Relaxed point defects in In3GaAs4 (P-43m)

Each is one defect in a periodic cell, named by the atoms that it adds and removes. Nearby atoms may have rearranged, and its site needn't be the most stable one. Unless it was free, the lattice is the bulk crystal's, which may come from another functional.

One interstitial Se atom (As24Ga6In18Se, charge -2), relaxed in r2SCAN+rVV10:
49
Lattice="-5.9729 -5.9729 5.9729 -5.9729 5.9729 5.9729 -5.9729 0 -11.9458" pbc="T T T"
In -8.928 -0.039 -8.923
As -7.367 1.586 -7.57
As -10.52 -1.417 -7.339
Ga -5.848 0.282 -6.162
In -8.934 2.992 -5.979
In -8.948 -2.984 -5.88
Ga -11.963 0.045 -5.947
As -10.739 -4.813 -4.834
As -7.151 -1.163 -4.831
As -13.334 -1.418 -4.53
As -10.482 1.437 -4.529
Se -8.784 -3.16 -3.191
In -11.747 -3.002 -3.152
In -8.85 -0.096 -3.089
In -3.12 -0.038 -3.081
In -6.103 -2.97 -3.016
In -11.923 3.016 -2.989
In -14.85 -0.039 -2.867
As -10.456 4.636 -1.514
As -4.637 -1.439 -1.44
As -10.518 -1.341 -1.38
As -7.417 1.433 -1.449
As -13.338 1.479 -1.371
In -8.782 -2.993 -0.122
Ga -11.911 0.045 0.035
Ga -5.977 0.044 0.017
In -8.999 3.004 -0.043
As -10.436 -4.386 1.357
As -13.356 -1.4 1.427
As -4.489 1.397 1.44
As -7.37 -1.408 1.452
As -10.525 1.478 1.476
As -7.436 4.404 1.536
In -14.882 0.112 2.922
In -11.934 -2.965 2.999
In -5.973 -2.989 3.04
In -9.004 -0.036 3
In -5.971 2.851 3.012
As -7.514 -4.613 4.433
As -4.581 4.457 4.504
As -10.48 -1.49 4.623
As -7.466 1.399 4.569
As -13.12 1.185 4.771
Ga -6.209 5.79 5.823
In -8.884 -3.028 5.993
In -9.114 2.9 5.961
Ga -11.858 -0.17 6.233
As -7.53 4.411 7.376
As -10.474 1.356 7.561

One interstitial Se atom (As24Ga6In18Se), loosely relaxed in r2SCAN+rVV10:
49
Lattice="-5.9729 -5.9729 5.9729 -5.9729 5.9729 5.9729 -5.9729 0 -11.9458" pbc="T T T"
As -7.416 1.426 -7.499
In -8.787 -2.794 -5.995
Ga -5.929 0.121 -6.039
In -8.961 2.933 -6.006
Se -11.606 -4.234 -5.48
As -10.527 1.428 -4.556
As -7.272 -1.263 -4.549
As -9.855 -3.915 -3.859
In -3.198 -0.105 -3.192
In -6.054 -2.966 -2.957
In -8.967 0.013 -3.01
In -12.001 2.923 -2.999
In -11.974 -2.756 -2.776
As -7.411 1.435 -1.459
As -4.589 -1.453 -1.439
As -13.432 1.414 -1.396
As -10.586 4.507 -1.447
As -10.49 -1.244 -1.279
In -8.896 -2.927 -0.026
Ga -5.98 0.01 -0.03
In -8.994 2.955 -0.041
Ga -11.96 0.114 0.111
As -10.534 -4.426 1.334
As -13.389 -1.451 1.396
As -7.369 -1.408 1.44
As -4.536 1.432 1.354
As -7.44 4.495 1.382
As -10.531 1.507 1.507
In -3.023 -0.011 2.898
In -6.011 2.909 2.906
In -11.95 -2.967 2.993
In -6.017 -3.027 3.023
In -8.99 -0.027 2.965
In -14.881 -0.142 3.066
As -7.625 -4.675 4.292
As -4.542 4.419 4.439
As -4.541 -1.423 4.52
As -7.427 1.401 4.508
As -10.501 -1.446 4.557
As -13.365 1.381 4.585
Ga -6.277 5.62 5.647
In -8.887 -3.038 5.927
In -9.04 2.891 5.928
Ga -11.937 -0.032 5.997
Ga -5.981 0.006 5.954
As -7.415 -1.399 7.409
As -10.57 1.417 7.424
As -7.507 4.405 7.375
In -9.006 0.011 8.945

One interstitial Se atom (As24Ga6In18Se, charge +2), loosely relaxed in r2SCAN+rVV10:
49
Lattice="-5.9729 -5.9729 5.9729 -5.9729 5.9729 5.9729 -5.9729 0 -11.9458" pbc="T T T"
As -7.186 1.271 -7.598
In -8.967 -2.937 -5.981
Ga -5.866 -0.085 -5.991
In -9.031 1.816 -5.998
Se -9.445 4.306 -5.388
As -7.377 -1.415 -4.562
As -4.541 1.413 -4.552
As -10.523 -4.427 -4.507
As -10.78 1.057 -4.343
In -14.779 0.18 -3.072
In -6.024 2.985 -3.093
In -11.821 3.141 -3.086
In -5.926 -2.902 -2.974
In -11.946 -2.808 -3.025
In -2.951 0.04 -2.978
In -8.893 -0.101 -2.884
As -7.394 1.48 -1.457
As -13.31 1.625 -1.502
As -10.523 -1.42 -1.352
As -4.507 -1.359 -1.429
As -10.358 4.555 -1.447
As -7.329 -4.371 -1.32
Ga -11.832 0.247 -0.129
Ga -5.981 0.036 -0.028
In -8.974 -2.942 0.099
In -8.835 3.04 0.05
As -7.412 -1.347 1.42
As -4.56 1.428 1.434
As -10.463 1.548 1.437
As -13.233 -1.023 1.485
As -7.298 4.589 1.51
In -5.962 -2.9 2.924
In -2.95 -0.069 2.856
In -8.956 0.058 2.965
In -14.898 0.273 3.141
In -5.906 2.959 3.065
As -10.612 -1.355 4.434
As -7.469 -4.361 4.48
As -4.52 -1.398 4.502
As -7.407 1.437 4.558
In -9.156 -2.969 5.885
Ga -6.129 -0.163 5.914
In -8.968 3.009 5.931
Ga -6.089 -5.706 5.957
Ga -11.926 0.051 5.984
As -7.57 -1.504 7.35
As -7.342 4.566 7.27
As -10.503 1.487 7.393
As -10.547 -1.073 10.434

One interstitial Se atom (As24Ga6In18Se, charge -1, atomic moments summing to 0.6 μB), loosely relaxed in r2SCAN+rVV10:
49
Lattice="-5.9729 -5.9729 5.9729 -5.9729 5.9729 5.9729 -5.9729 0 -11.9458" pbc="T T T"
In -8.936 -0.035 -8.932
As -7.371 1.563 -7.549
As -10.534 -1.411 -7.36
Ga -5.827 0.282 -6.165
In -8.94 2.987 -5.981
In -8.932 -2.953 -5.949
As -10.724 -4.747 -4.806
As -7.17 -1.167 -4.796
As -13.356 -1.411 -4.532
As -10.49 1.435 -4.537
Se -8.701 -3.135 -3.26
In -11.786 -2.971 -3.128
In -8.865 -0.044 -3.069
In -6.019 -2.949 -3.03
In -3.076 -0.028 -3.049
In -11.924 2.994 -2.981
In -14.893 -0.03 -2.897
As -10.463 4.622 -1.501
As -10.515 -1.352 -1.394
As -4.609 -1.424 -1.425
As -7.403 1.434 -1.439
As -13.351 1.456 -1.386
In -8.8 -2.968 -0.1
Ga -11.931 0.026 0.025
Ga -5.976 0.035 0.026
In -8.995 2.988 -0.036
As -10.43 -4.409 1.369
As -13.363 -1.419 1.429
As -4.493 1.402 1.438
As -7.375 -1.408 1.464
As -10.528 1.45 1.453
As -7.449 4.388 1.544
In -14.886 0.097 2.916
In -11.932 -2.974 2.994
In -5.977 -3.005 3.031
In -9.004 -0.034 3.004
In -5.963 2.854 3.021
As -7.47 -4.616 4.486
As -4.579 4.464 4.518
As -10.49 -1.49 4.61
As -7.46 1.397 4.565
As -13.136 1.241 4.74
Ga -6.183 5.76 5.887
In -8.894 -3.024 5.989
Ga -5.998 0.036 5.998
In -9.099 2.893 5.959
Ga -11.912 -0.205 6.199
As -7.533 4.393 7.404
As -10.519 1.35 7.509

One interstitial Se atom (As24Ga6In18Se, charge +1, atomic moments summing to 0.6 μB), loosely relaxed in r2SCAN+rVV10:
49
Lattice="-5.9729 -5.9729 5.9729 -5.9729 5.9729 5.9729 -5.9729 0 -11.9458" pbc="T T T"
As -7.428 1.406 -7.482
In -8.783 -2.755 -6.094
Ga -5.924 0.091 -6.04
In -8.976 2.932 -6.001
Se -11.431 -4.184 -5.416
As -10.541 1.414 -4.563
As -7.288 -1.297 -4.541
As -9.748 -3.877 -3.77
In -3.145 -0.091 -3.151
In -6.03 -2.999 -2.963
In -8.98 0.006 -3.016
In -11.993 2.928 -3.009
In -5.982 2.987 -2.989
In -12.067 -2.75 -2.795
As -4.589 -1.445 -1.452
As -7.424 1.427 -1.469
As -13.426 1.402 -1.414
As -10.581 4.492 -1.447
As -10.491 -1.297 -1.31
In -8.904 -2.968 -0.019
Ga -5.994 0.006 -0.043
In -8.983 2.951 -0.035
Ga -11.967 0.084 0.088
As -10.529 -4.463 1.355
As -13.386 -1.47 1.385
As -7.397 -1.405 1.42
As -4.567 1.44 1.351
As -7.435 4.5 1.387
As -10.525 1.476 1.479
In -3.046 0.013 2.89
In -6.022 2.925 2.922
In -6.033 -3.01 2.98
In -8.988 -0.024 2.968
In -14.844 -0.181 3.091
As -7.582 -4.642 4.353
As -10.52 -1.44 4.534
As -4.578 -1.399 4.486
As -7.435 1.407 4.515
As -4.554 4.442 4.464
As -13.344 1.369 4.596
Ga -6.269 5.652 5.689
In -8.951 -3.019 5.916
In -9.036 2.921 5.92
Ga -11.923 -0.037 6.008
Ga -6 0.007 5.953
As -7.464 -1.392 7.386
As -10.562 1.432 7.415
As -7.506 4.435 7.392
In -9.031 0.018 8.95
